Relaxed structures: P21/c SrNb2O6(011) on P21/c TaON(111)

1 cell of SrNb2O6(011) on 2 of TaON(111), with [100] along [10-1]; the film is strained by +0.9% and −3.0% in the plane and +1.1% along its normal. The learned potential PET-MAD placed the film on the substrate, for up to three pairs of terminations. DFT then relaxed up to 6 Å on each side of the interface, with the rest of the substrate held and the rest of the film rigid, and the same atoms of each slab alone.

The interface (56 N, 32 Nb, 152 O, 16 Sr and 56 Ta atoms), relaxed in r2SCAN+rVV10:
312
Lattice="4.0817 6.5724 0 -10.044 6.5724 0 0 0 53.76" pbc="T T F"
O -1.153 1.252 7.191
O -4.134 7.824 7.191
N -7.026 8.486 7.392
N 0.037 8.486 7.392
O -9.031 6.114 7.519
O -1.968 6.114 7.519
N -5.738 5.186 7.613
N 1.325 5.186 7.613
Ta -3.998 6.147 8.141
Ta 3.065 6.147 8.141
Ta -7.304 6.607 8.106
Ta -0.241 6.607 8.106
Ta 1.749 3.251 8.343
Ta -1.232 9.823 8.343
Ta -2.244 2.42 8.368
Ta -5.225 8.993 8.368
N -3.519 4.091 8.684
N -6.5 10.664 8.684
O -0.311 3.184 8.756
O -3.292 9.756 8.756
N -5.484 7.248 9.23
N 1.579 7.248 9.23
O -8.288 7.982 9.415
O -1.226 7.982 9.415
O -7.597 5.623 9.851
O -0.534 5.623 9.851
N -3.35 6.269 10.073
N 3.713 6.269 10.073
O -5.471 3.898 10.294
O 1.592 3.898 10.294
N -2.194 2.898 10.464
N -5.176 9.471 10.464
Ta -0.428 3.874 10.832
Ta -3.572 4.359 10.813
Ta -3.41 10.447 10.832
Ta -6.553 10.932 10.813
Ta -8.65 6.983 11.119
Ta -1.587 6.983 11.119
Ta -4.776 7.443 11.123
Ta 2.287 7.443 11.123
N -0.013 1.858 11.466
N -2.994 8.431 11.466
O -6.759 7.419 11.649
O 0.303 7.419 11.649
N -1.863 5.051 11.874
N -4.844 11.623 11.874
O -4.64 5.738 12.131
O 2.423 5.738 12.131
O -4.044 3.359 12.562
O -7.025 9.931 12.562
N 0.247 4.057 12.801
N -2.734 10.629 12.801
O -1.926 1.705 13.067
O -4.907 8.277 13.067
N -8.681 7.259 13.223
N -1.618 7.259 13.223
Ta -0.031 2.146 13.568
Ta -6.886 8.227 13.616
Ta 0.177 8.227 13.616
Ta -3.013 8.719 13.568
Ta -1.202 5.234 13.813
Ta -4.183 11.806 13.813
Ta -5.075 4.742 13.861
Ta 1.988 4.742 13.861
N -6.47 6.202 14.206
N 0.593 6.202 14.206
O -3.181 5.183 14.362
O -6.162 11.756 14.362
N 1.71 2.832 14.628
N -1.272 9.404 14.628
O -1.063 3.529 14.867
O -4.044 10.102 14.867
O -0.46 1.133 15.303
O -3.441 7.705 15.303
N -6.213 8.403 15.542
N 0.85 8.403 15.542
O -8.386 6.051 15.808
O -1.323 6.051 15.808
N -5.097 5.033 15.964
N 1.966 5.033 15.964
Ta -6.491 6.493 16.309
Ta 0.572 6.493 16.309
Ta -3.302 6.001 16.357
Ta -6.283 12.574 16.357
Ta -1.491 2.516 16.602
Ta -4.472 9.089 16.602
Ta -7.662 9.58 16.554
Ta -0.599 9.58 16.554
N -2.885 3.976 16.948
N -5.866 10.548 16.948
O 0.403 2.958 17.103
O -2.578 9.53 17.103
N -4.75 7.178 17.369
N 2.313 7.178 17.369
O -7.523 7.876 17.608
O -0.46 7.876 17.608
O -6.919 5.479 18.044
O 0.143 5.479 18.044
N -2.629 6.177 18.283
N -5.61 12.75 18.283
O -4.802 3.826 18.549
O 2.261 3.826 18.549
N -1.513 2.807 18.705
N -4.494 9.38 18.705
Ta 0.282 3.775 19.098
Ta -2.907 4.267 19.05
Ta -2.699 10.348 19.098
Ta -5.888 10.839 19.05
Ta -1.096 0.782 19.295
Ta -7.951 6.863 19.343
Ta -0.888 6.863 19.343
Ta -4.077 7.354 19.295
N 0.699 1.75 19.689
N -2.282 8.322 19.689
O -6.056 7.304 19.844
O 1.007 7.304 19.844
N -1.166 4.952 20.11
N -4.147 11.525 20.11
O -3.939 5.65 20.349
O 3.124 5.65 20.349
O -3.346 3.279 20.804
O -6.308 9.834 20.784
N 0.963 3.986 21.008
N -2.01 10.545 21.021
O -1.232 1.61 21.245
O -4.202 8.152 21.299
N -7.943 7.134 21.437
N -0.906 7.172 21.453
Ta 0.685 2.032 21.744
Ta -6.18 8.126 21.812
Ta 0.865 8.166 21.816
Ta -2.293 8.606 21.832
Ta -7.534 5.129 21.98
Ta 2.644 4.647 22.068
Ta -0.518 5.165 22.054
Ta -4.34 4.648 22.199
N 1.282 6.122 22.416
N -5.794 6.054 22.587
O -5.428 11.681 22.585
O -2.491 5.08 22.662
N -7.619 9.307 22.808
N -0.565 9.351 22.927
O -0.388 3.383 22.966
O -3.409 10.018 23.014
O 0.272 0.991 23.362
O -2.697 7.593 23.535
N -2.529 1.738 23.713
N -5.576 8.305 23.74
O -0.587 5.779 24.097
N 2.594 4.905 24.192
N -4.362 4.975 24.441
Ta 1.308 6.525 24.49
Ta -5.608 12.392 24.492
Ta -0.757 2.423 24.645
O -7.661 6.089 24.627
Ta -5.687 6.554 24.664
Ta -3.773 9.06 24.73
Ta -6.98 9.519 24.753
Ta -2.545 5.843 24.87
Ta -3.931 2.86 25.019
N -5.222 10.486 25.192
O 1.042 2.864 25.286
N -2.136 3.715 25.259
O -2.077 9.527 25.387
N 3.228 7.103 25.482
N -4.002 7.285 25.614
O 0.184 7.548 25.669
O -6.641 8.135 26.119
O -1.93 5.932 26.739
O -4.125 2.908 27.087
Sr 0.866 1.509 27.317
Sr -2.379 8.363 27.579
O -4.723 9.78 27.87
O 0.401 4.434 27.997
O 2.287 7.656 28.093
O -7.279 6.718 28.282
Nb -6.02 8.299 28.316
O -4.444 7.098 28.41
O -6.349 4.193 28.471
Nb -1.137 5.282 28.478
O -7.468 9.55 28.517
Nb -4.136 11.511 28.544
O -5.728 12.518 28.517
Nb 0.836 8.683 28.559
O -2.196 3.752 28.67
O -0.456 7.165 28.822
O 0.317 1.987 29.554
Nb 1.271 3.721 29.869
Nb 3.206 7.04 29.908
O -4.325 3.039 30.134
O -2.525 5.92 30.1
O -2.917 8.684 30.088
O 2.21 5.382 30.214
O -5.751 8.355 30.187
Nb -3.945 7.067 30.279
Nb -1.865 10.444 30.312
O -0.33 4.595 30.424
O -3.981 11.331 30.353
O -2.289 1.535 30.546
O -5.356 5.641 30.715
O 0.114 0.214 31.52
Sr -7.391 6.984 31.546
O -8.2 9.475 31.49
Sr -2.391 3.776 31.769
Sr 0.199 6.638 31.776
Sr -4.935 9.922 32.206
O -2.396 10.185 32.241
O -4.075 7.501 32.255
O -6.905 11.257 33.004
O 0.005 8.767 33.142
O -1.766 5.914 33.154
O -4.317 4.943 33.431
O -8.391 5.64 33.409
Nb 3.753 6.375 33.447
O -6.631 8.488 33.411
Nb 1.712 3.161 33.48
O 0.47 4.591 33.558
O 2.07 7.207 33.593
O 0.571 1.73 33.778
Nb -3.454 6.554 33.781
Nb -1.452 9.79 33.832
O -1.818 3.34 34.337
O -2.499 8.368 34.402
Nb -2.862 1.916 34.906
Nb -0.862 5.152 34.959
O -4.883 9.975 34.96
O -6.383 4.502 35.146
O -4.787 7.115 35.181
Nb -8.066 5.331 35.294
O 0.002 6.761 35.305
Nb -6.027 8.549 35.26
O -7.725 9.793 35.328
O -5.969 12.642 35.331
O -4.322 2.938 35.596
O -2.551 5.794 35.586
O -7.458 7.021 35.733
O -1.958 1.578 36.535
Sr 0.589 1.743 36.539
O -0.306 4.198 36.51
Sr -4.56 5.101 36.902
Sr -1.823 7.938 36.87
Sr -6.973 11.299 37.236
O -4.426 11.463 37.237
O -6.081 8.842 37.264
O 1.073 6.02 38.039
O -3.832 7.249 38.189
O -2.061 10.102 38.177
O -0.413 0.403 38.444
O 1.347 3.251 38.446
Nb -0.354 4.496 38.515
O -6.383 6.278 38.465
Nb 1.687 7.71 38.482
O -1.596 5.927 38.593
O 0.003 8.542 38.627
O -1.495 3.066 38.813
Nb -5.52 7.889 38.816
Nb -3.518 11.126 38.867
O -3.884 4.675 39.372
O -4.565 9.703 39.437
Nb -4.928 3.251 39.941
Nb -2.928 6.487 39.994
O -6.949 11.31 39.995
O -8.449 5.837 40.181
O -6.853 8.45 40.215
Nb -0.088 0.094 40.329
Nb 1.951 3.312 40.295
O -2.064 8.096 40.34
O 0.253 4.556 40.363
O 2.009 7.404 40.366
O -6.388 4.273 40.631
O -4.617 7.129 40.621
O 0.52 1.784 40.768
Sr -1.464 3.091 41.547
O -2.31 5.546 41.548
O -4.006 2.844 41.559
Sr -3.996 9.308 41.922
Sr -6.645 6.438 41.97
Sr 1.018 6.069 42.165
O 3.509 6.282 42.242
O 1.828 3.603 42.274
O -0.941 7.337 43.14
O -6.053 8.585 43.149
O -4.21 11.505 43.13
O -2.378 1.691 43.492
O -0.573 4.608 43.505
Nb -2.439 5.966 43.523
O -8.629 7.678 43.547
Nb -0.441 9.142 43.509
O -3.721 7.278 43.596
O -2.106 9.89 43.614
O -3.508 4.387 43.735
Nb -7.638 9.236 43.865
Nb -5.572 12.524 43.872
O -6.748 11.095 44.338
O -6.006 5.991 44.433
Nb -5.12 7.684 45.123
Nb -3.029 11.063 45.115
O -0.657 0.487 45.336
Nb -0.229 4.65 45.303
Nb 1.865 8.019 45.296
O -4.26 9.46 45.291
O 1.146 3.413 45.384
O -1.915 5.82 45.37
O -0.029 8.848 45.353
O 0.839 6.214 45.641
O -6.751 8.52 45.651
O -4.508 12.119 45.661
O -1.581 3.156 46.017
Sr -3.809 4.567 46.343
Sr -6.145 10.627 46.539
O -6.159 4.188 46.581
O -4.458 6.9 46.569

The strained slab of P21/c SrNb2O6(011) alone (32 Nb, 96 O and 16 Sr atoms), relaxed in r2SCAN+rVV10:
144
Lattice="4.0817 6.5724 0 -10.044 6.5724 0 0 0 33.6" pbc="T T F"
O -1.881 6.01 7.112
O -0.115 8.859 7.107
Sr 0.571 1.806 7.156
Sr -2.448 8.374 7.371
O -4.736 9.832 7.603
O -7.184 6.841 7.776
O -1.653 1.082 8
O 0.282 4.165 8.006
O -7.455 9.559 8.219
O -5.601 12.585 8.197
O -6.295 4.182 8.306
O -4.408 7.154 8.298
Nb -6.047 8.338 8.298
Nb -4.074 11.541 8.295
Nb -1.19 5.253 8.56
Nb 0.845 8.549 8.568
O -2.319 3.679 8.79
O -0.24 6.943 9.152
O 0.572 1.795 9.462
Nb 1.287 3.675 9.788
Nb 3.306 6.972 9.791
O -2.958 8.692 9.936
O 2.391 5.242 9.955
O -5.826 8.359 10.111
O -3.994 11.37 10.107
O -4.379 2.932 10.165
O -2.519 5.891 10.174
Nb -3.94 7.024 10.184
Nb -1.874 10.397 10.189
O -2.115 1.425 10.545
O -0.225 4.436 10.536
O -5.374 5.641 10.539
O -9.888 6.687 11.445
O -8.149 9.432 11.426
Sr -7.403 6.951 11.517
Sr -2.376 3.709 11.699
Sr 0.202 6.623 11.689
O -4.084 7.493 12.139
Sr -4.958 9.947 12.092
O -2.406 10.201 12.131
O -6.914 11.243 12.916
O -1.775 5.9 13.066
O -0.004 8.753 13.054
O -4.326 4.929 13.343
O -8.4 5.626 13.321
O -6.64 8.474 13.323
Nb 1.703 3.147 13.393
Nb 3.744 6.361 13.359
O 0.461 4.577 13.47
O 2.06 7.193 13.505
O 0.562 1.717 13.69
Nb -3.463 6.54 13.693
Nb -1.461 9.777 13.744
O -1.827 3.326 14.249
O -2.508 8.354 14.314
Nb -2.871 1.902 14.818
Nb -0.871 5.138 14.871
O -4.892 9.961 14.872
O -6.392 4.488 15.058
O -4.796 7.101 15.092
Nb -8.075 5.317 15.207
O -0.007 6.747 15.217
Nb -6.036 8.535 15.172
O -7.734 9.779 15.24
O -5.978 12.628 15.243
O -4.331 2.924 15.508
O -2.56 5.78 15.498
O -7.467 7.007 15.646
O -1.967 1.564 16.447
O -0.315 4.184 16.422
Sr 0.58 1.729 16.451
Sr -4.569 5.087 16.814
Sr -1.832 7.924 16.782
Sr -6.982 11.285 17.148
O -4.435 11.45 17.149
O -6.09 8.829 17.176
O 1.064 6.006 17.951
O -3.841 7.235 18.101
O -2.07 10.088 18.089
O -0.422 0.389 18.355
O 1.338 3.237 18.358
Nb -0.363 4.482 18.427
O -6.392 6.264 18.378
Nb 1.678 7.696 18.394
O -1.605 5.913 18.505
O -0.006 8.528 18.54
O -1.504 3.052 18.725
Nb -5.529 7.875 18.728
Nb -3.527 11.112 18.779
O -3.893 4.661 19.284
O -4.574 9.689 19.349
Nb -4.937 3.237 19.853
Nb -2.937 6.473 19.906
O -6.958 11.296 19.907
O -8.458 5.823 20.093
O -6.862 8.436 20.127
Nb -0.097 0.08 20.241
Nb 1.942 3.298 20.207
O 0.244 4.542 20.275
O 2 7.39 20.278
O -2.073 8.082 20.252
O -6.397 4.259 20.543
O -4.626 7.115 20.533
O 0.511 1.77 20.68
O -4.015 2.83 21.471
Sr -1.473 3.077 21.459
O -2.319 5.532 21.46
Sr -4.005 9.294 21.834
Sr -6.654 6.424 21.882
Sr 1.009 6.055 22.077
O 1.819 3.589 22.186
O 3.5 6.268 22.154
O -4.219 11.492 23.042
O -0.95 7.323 23.052
O -6.062 8.572 23.061
O -2.388 1.677 23.404
O -0.582 4.594 23.417
Nb -2.448 5.952 23.435
Nb -0.45 9.128 23.422
O -3.73 7.264 23.508
O -8.638 7.664 23.459
O -2.115 9.876 23.526
O -3.517 4.373 23.647
Nb -7.647 9.222 23.777
Nb -5.582 12.51 23.784
O -6.757 11.081 24.25
O -6.015 5.977 24.345
Nb -5.129 7.67 25.035
Nb -3.038 11.049 25.027
O -0.666 0.473 25.248
Nb -0.238 4.636 25.215
Nb 1.856 8.005 25.208
O -4.269 9.447 25.203
O 1.137 3.399 25.296
O -1.924 5.806 25.282
O -0.038 8.834 25.265
O 0.83 6.2 25.553
O -6.76 8.506 25.563
O -4.517 12.105 25.573
O -1.59 3.142 25.929
Sr -3.818 4.553 26.255
O -6.168 4.175 26.494
O -4.467 6.886 26.481
Sr -6.154 10.614 26.451

The interface (56 N, 32 Nb, 152 O, 16 Sr and 56 Ta atoms), relaxed in r2SCAN+rVV10:
312
Lattice="4.0817 6.5724 0 -10.044 6.5724 0 0 0 53.76" pbc="T T F"
O -1.153 1.252 7.16
O -4.134 7.824 7.16
N -7.026 8.486 7.361
N 0.037 8.486 7.361
O -9.031 6.114 7.488
O -1.968 6.114 7.488
N -5.738 5.186 7.582
N 1.325 5.186 7.582
Ta -3.998 6.147 8.11
Ta 3.065 6.147 8.11
Ta -7.304 6.607 8.075
Ta -0.241 6.607 8.075
Ta -2.244 2.42 8.338
Ta 1.749 3.251 8.312
Ta -5.225 8.993 8.338
Ta -1.232 9.823 8.312
O -0.311 3.184 8.726
N -3.519 4.091 8.653
O -3.292 9.756 8.726
N -6.5 10.664 8.653
N -5.484 7.248 9.199
N 1.579 7.248 9.199
O -8.288 7.982 9.385
O -1.226 7.982 9.385
O -7.597 5.623 9.821
O -0.534 5.623 9.821
N -3.35 6.269 10.042
N 3.713 6.269 10.042
O -5.471 3.898 10.263
O 1.592 3.898 10.263
N -2.194 2.898 10.434
N -5.176 9.471 10.434
Ta -0.428 3.874 10.802
Ta -3.572 4.359 10.782
Ta -3.41 10.447 10.802
Ta -6.553 10.932 10.782
Ta -8.65 6.983 11.089
Ta -1.587 6.983 11.089
Ta -4.776 7.443 11.092
Ta 2.287 7.443 11.092
N -0.013 1.858 11.436
N -2.994 8.431 11.436
O -6.759 7.419 11.618
O 0.303 7.419 11.618
N -1.863 5.051 11.843
N -4.844 11.623 11.843
O -4.64 5.738 12.101
O 2.423 5.738 12.101
O -4.044 3.359 12.531
O -7.025 9.931 12.531
N 0.247 4.057 12.771
N -2.734 10.629 12.771
O -1.926 1.705 13.037
O -4.907 8.277 13.037
N -8.681 7.259 13.192
N -1.618 7.259 13.192
Ta -0.031 2.146 13.537
Ta -3.013 8.719 13.537
Ta -6.886 8.227 13.586
Ta 0.177 8.227 13.586
Ta -5.075 4.742 13.83
Ta 1.988 4.742 13.83
Ta -1.202 5.234 13.782
Ta -4.183 11.806 13.782
N -6.47 6.202 14.176
N 0.593 6.202 14.176
O -3.181 5.183 14.331
O -6.162 11.756 14.331
N 1.71 2.832 14.597
N -1.272 9.404 14.597
O -1.063 3.529 14.837
O -4.044 10.102 14.837
O -0.46 1.133 15.272
O -3.441 7.705 15.272
N -6.213 8.403 15.512
N 0.85 8.403 15.512
O -8.386 6.051 15.778
O -1.323 6.051 15.778
N -5.097 5.033 15.933
N 1.966 5.033 15.933
Ta -3.302 6.001 16.327
Ta -6.491 6.493 16.279
Ta 0.572 6.493 16.279
Ta -6.283 12.574 16.327
Ta -7.662 9.58 16.523
Ta -0.599 9.58 16.523
Ta -1.491 2.516 16.572
Ta -4.472 9.089 16.572
N -2.885 3.976 16.917
N -5.866 10.548 16.917
O 0.403 2.958 17.072
O -2.578 9.53 17.072
N -4.75 7.178 17.338
N 2.313 7.178 17.338
O -7.523 7.876 17.578
O -0.46 7.876 17.578
O -6.919 5.479 18.013
O 0.143 5.479 18.013
N -2.629 6.177 18.253
N -5.61 12.75 18.253
O -4.802 3.826 18.519
O 2.261 3.826 18.519
N -1.513 2.807 18.674
N -4.494 9.38 18.674
Ta -2.907 4.267 19.02
Ta -5.888 10.839 19.02
Ta 0.282 3.775 19.068
Ta -2.699 10.348 19.068
Ta -1.096 0.782 19.265
Ta -7.951 6.863 19.313
Ta -0.888 6.863 19.313
Ta -4.077 7.354 19.265
N 0.699 1.75 19.658
N -2.282 8.322 19.658
O -6.056 7.304 19.814
O 1.007 7.304 19.814
N -1.166 4.952 20.079
N -4.147 11.525 20.079
O -3.939 5.65 20.319
O 3.124 5.65 20.319
O -6.319 9.859 20.729
O -3.329 3.261 20.783
N 0.946 3.966 20.977
N -2.02 10.508 21.008
O -4.19 8.161 21.236
O -1.223 1.573 21.253
N -7.96 7.159 21.427
N -0.913 7.152 21.425
Ta 0.667 2.035 21.734
Ta -6.183 8.176 21.719
Ta 0.875 8.134 21.828
Ta -2.304 8.593 21.787
Ta 2.659 4.71 22.045
Ta -7.544 5.115 22.014
Ta -0.556 5.115 22.008
Ta -4.333 4.614 22.126
N -5.739 6.1 22.359
N 1.216 6.078 22.4
O -2.486 5.067 22.616
O -5.472 11.671 22.568
N -7.642 9.387 22.765
N -0.525 9.294 22.899
O -0.374 3.372 22.996
O -3.37 9.963 23.005
O 0.285 1.007 23.461
O -2.722 7.54 23.536
N -5.493 8.421 23.569
N -2.476 1.636 23.747
O -7.624 5.795 24.113
O -0.647 5.844 24.116
N 2.65 5.069 24.218
N -4.392 4.96 24.282
Ta -5.739 6.595 24.331
Ta 1.16 6.454 24.468
Ta -6.977 9.546 24.641
Ta -5.56 12.389 24.602
Ta -0.578 2.389 24.749
Ta -2.703 5.919 24.789
Ta -3.74 9.046 24.779
Ta -3.926 2.809 24.958
N -2.059 3.678 25.21
O 1.098 3.138 25.293
O -2.004 9.418 25.31
N -5.225 10.441 25.268
N -4.217 7.236 25.497
O -7.03 7.825 25.464
O 0.272 7.615 25.769
N -0.428 0.573 25.856
O -2.32 6.071 26.776
O -4.122 3.393 26.945
Sr -6.559 6.89 27.496
Sr -1.731 3.777 27.69
O 0.529 2.309 27.891
O 2.877 5.22 27.976
Nb -0.339 0.338 28.137
O -6.464 4.611 28.095
O -4.452 7.743 28.19
O -2.031 1.405 28.352
Nb 1.77 3.596 28.485
O 0.239 4.984 28.469
O -8.649 6.21 28.515
Nb -2.884 6.86 28.491
O -1.803 8.401 28.473
Nb -5.002 3.569 28.59
O -6.811 9.014 28.606
O -3.759 5.103 29.012
O -4.636 10.197 29.477
Nb -7.58 5.001 29.882
Nb -5.355 8.418 30.017
O -0.436 0.655 30.108
O -3.896 2.569 30.071
O -1.256 3.424 30.145
O -1.651 6.263 30.084
O -6.333 6.756 30.082
Nb -2.215 1.73 30.261
O 1.542 3.745 30.319
Nb -0.192 5.15 30.322
O -6.089 3.997 30.519
O -3.759 7.683 30.625
O 1.091 6.517 30.75
O -6.043 9.293 31.542
O -4.335 11.977 31.532
Sr 3.155 5.219 31.613
Sr -4.389 5.478 31.733
Sr -1.688 8.369 31.834
Sr 0.722 2.153 32.165
O -1.806 1.894 32.27
O -0.141 4.619 32.277
O -7.332 7.445 33.032
O -4.199 3.363 33.169
O -2.428 6.216 33.182
O -7.606 10.214 33.439
O -5.846 13.062 33.436
Nb -7.946 5.755 33.475
O 0.123 7.187 33.458
Nb -5.906 8.969 33.508
O -6.263 4.923 33.62
O -4.663 7.538 33.586
Nb -0.74 5.576 33.809
O -4.765 10.399 33.805
Nb -2.742 2.339 33.86
O -1.695 3.762 34.43
O -2.376 8.79 34.365
Nb -5.413 3.641 34.934
O 0.69 2.155 34.987
Nb -3.332 6.978 34.987
O 0.593 5.015 35.208
O 2.189 7.628 35.173
Nb -0.209 0.226 35.322
Nb 1.833 3.581 35.288
O -4.196 5.369 35.332
O -8.269 6.061 35.358
O -6.513 8.909 35.355
O -3.954 2.619 35.623
O -1.643 6.336 35.614
O -6.78 11.681 35.761
O -3.888 7.932 36.538
Sr -4.783 10.387 36.567
O -2.236 10.552 36.562
Sr -2.371 4.192 36.897
Sr 0.366 7.029 36.929
O 0.232 0.666 37.265
O 1.887 3.287 37.292
Sr -7.265 7.403 37.263
O -5.266 6.11 38.066
O -2.133 2.028 38.204
O -0.362 4.881 38.217
Nb -5.88 4.42 38.51
O -7.862 5.155 38.471
O 2.189 5.852 38.493
Nb -3.84 7.634 38.543
O -5.54 8.879 38.474
O -2.598 6.203 38.621
O -4.197 3.588 38.655
Nb 1.326 4.241 38.844
O -2.699 9.064 38.84
Nb -0.676 1.004 38.895
O -0.31 7.454 39.4
O 0.371 2.427 39.465
Nb -3.347 2.306 39.969
Nb -1.266 5.643 40.022
O -7.289 7.392 40.022
O -7.385 10.252 40.243
O -5.789 12.865 40.208
Nb -6.145 8.818 40.323
O -2.13 4.034 40.367
O -6.203 4.726 40.393
Nb -8.187 5.463 40.357
O -4.447 7.574 40.39
O 0.423 5.001 40.648
O -1.888 1.284 40.658
O -4.714 10.346 40.796
O -1.896 6.599 41.566
Sr -2.75 9.052 41.587
O -0.21 9.309 41.567
Sr -0.192 2.819 41.974
Sr 2.435 5.719 42.038
Sr -5.212 6.054 42.196
O -7.709 5.793 42.291
O -5.996 8.535 42.295
O 0.095 0.602 43.176
O 1.9 3.524 43.163
O -3.219 4.783 43.168
O -2.131 2.12 43.539
Nb -3.739 2.955 43.493
O -5.887 3.862 43.535
Nb -1.746 6.167 43.516
O -3.641 7.523 43.542
O -0.407 4.938 43.558
O -0.723 7.779 43.739
O -5.557 10.955 43.843
Nb -6.632 9.372 43.916
Nb -8.579 6.213 43.956
O -7.348 7.551 44.368
O 1.823 6.132 44.506
O -0.091 2.756 45.062
Nb -1.111 1.088 45.155
Nb 0.918 4.403 45.168
Nb -5.963 4.08 45.34
Nb -3.929 7.433 45.34
O -4.104 3.262 45.363
O -2.245 6.341 45.403
O -7.573 5.015 45.479
O -5.198 8.787 45.544
O -4.984 5.886 45.632
O -9.735 6.529 45.706
O -7.497 10.158 45.702
O -2.534 8.999 46.129
Sr -0.312 7.536 46.344
O -2.059 1.365 46.629
O 0.27 5.19 46.618
Sr -5.484 10.927 46.61

The strained slab of P21/c SrNb2O6(011) alone (32 Nb, 96 O and 16 Sr atoms), relaxed in r2SCAN+rVV10:
144
Lattice="4.0817 6.5724 0 -10.044 6.5724 0 0 0 33.6" pbc="T T F"
O -4.049 3.289 7.089
O -2.283 6.055 7.101
Sr -6.58 6.88 7.106
Sr -1.708 3.701 7.359
O 0.527 2.237 7.579
O -6.415 4.711 8.011
O -4.571 7.656 8.016
O 2.965 5.344 8.051
O -6.874 9.009 8.219
O -1.998 1.398 8.336
O 0.227 4.899 8.302
O -8.572 6.232 8.274
Nb -0.149 0.578 8.361
Nb 1.9 3.798 8.362
Nb -4.996 3.569 8.565
Nb -2.944 6.828 8.555
O -1.937 8.485 8.665
O -3.837 5.106 9.209
O -4.722 10.26 9.337
Nb -7.569 5.023 9.755
Nb -5.432 8.439 9.797
O -6.502 6.847 9.885
O -1.286 3.452 9.969
O -0.23 0.792 10.169
Nb -2.353 1.699 10.214
O 1.617 3.731 10.162
Nb -0.265 5.064 10.192
O -1.604 6.293 10.152
O 0.129 9.121 10.165
O -6.187 4.062 10.531
O -3.916 7.703 10.543
O 1.194 6.458 10.553
O -6.067 9.271 11.418
O -4.351 12.01 11.423
Sr 3.194 5.181 11.521
Sr -4.452 5.513 11.672
Sr -1.823 8.413 11.731
O -1.808 1.931 12.145
Sr 0.735 2.182 12.117
O -0.125 4.634 12.149
O -7.345 7.46 12.917
O -4.211 3.378 13.055
O -2.44 6.231 13.067
O -9.94 6.505 13.322
O 0.111 7.202 13.344
O -7.619 10.229 13.324
Nb -7.958 5.77 13.36
Nb -5.918 8.984 13.394
O -6.275 4.938 13.506
O -4.676 7.554 13.471
Nb -2.754 2.354 13.745
Nb -0.752 5.591 13.694
O -4.777 10.414 13.691
O -1.707 3.777 14.316
O -2.388 8.805 14.25
Nb -5.425 3.656 14.819
O 0.677 2.17 14.873
Nb -3.344 6.993 14.872
O 0.581 5.03 15.094
O 2.177 7.643 15.059
Nb -0.222 0.241 15.208
Nb 1.821 3.596 15.174
O -4.208 5.384 15.218
O -8.281 6.076 15.244
O -6.525 8.925 15.241
O -3.966 2.635 15.509
O -1.655 6.351 15.499
O -6.792 11.696 15.647
O -3.9 7.947 16.423
O -2.248 10.567 16.448
Sr -4.795 10.402 16.453
Sr -2.383 4.207 16.783
Sr 0.354 7.044 16.815
Sr -7.277 7.418 17.149
O 0.22 0.681 17.151
O 1.875 3.303 17.177
O -5.279 6.125 17.952
O -2.145 2.043 18.09
O -0.374 4.896 18.102
Nb -5.893 4.435 18.395
O -7.874 5.17 18.357
O 2.177 5.867 18.379
Nb -3.852 7.649 18.429
O -5.552 8.894 18.359
O -4.209 3.603 18.541
O -2.61 6.218 18.506
Nb 1.314 4.256 18.729
O -2.711 9.079 18.726
Nb -0.688 1.019 18.78
O -0.322 7.47 19.285
O 0.359 2.442 19.35
Nb -3.359 2.321 19.854
Nb -1.278 5.658 19.907
O -7.301 7.407 19.908
O -7.397 10.267 20.128
O -5.801 12.88 20.094
Nb -8.2 5.479 20.242
Nb -6.157 8.833 20.209
O -2.142 4.049 20.253
O -6.215 4.741 20.279
O -4.459 7.589 20.276
O -1.9 1.299 20.544
O 0.411 5.016 20.534
O -4.726 10.361 20.681
O -1.908 6.614 21.451
Sr -2.762 9.067 21.472
O -0.222 9.324 21.453
Sr -0.204 2.834 21.86
Sr 2.423 5.734 21.924
Sr -5.224 6.069 22.081
O -7.721 5.809 22.177
O -6.008 8.55 22.18
O 1.888 3.539 23.049
O 0.083 0.617 23.061
O -3.231 4.798 23.054
O -2.143 2.135 23.425
Nb -3.751 2.97 23.378
O -5.899 3.878 23.421
O -0.419 4.953 23.443
Nb -1.758 6.182 23.401
O -3.653 7.538 23.428
O -0.735 7.795 23.625
O -5.569 10.97 23.728
Nb -8.591 6.228 23.842
Nb -6.644 9.387 23.802
O -7.361 7.566 24.254
O 1.811 6.147 24.392
O -0.103 2.772 24.948
Nb -1.123 1.103 25.04
Nb 0.906 4.418 25.054
O -4.116 3.277 25.249
Nb -5.975 4.096 25.226
Nb -3.941 7.448 25.226
O -2.257 6.356 25.288
O -7.585 5.03 25.365
O -5.21 8.802 25.43
O -4.996 5.901 25.517
O -9.747 6.544 25.592
O -7.509 10.173 25.587
O -2.546 9.014 26.014
Sr -0.325 7.551 26.229
O -2.071 1.38 26.514
O 0.258 5.205 26.504
Sr -5.496 10.942 26.496
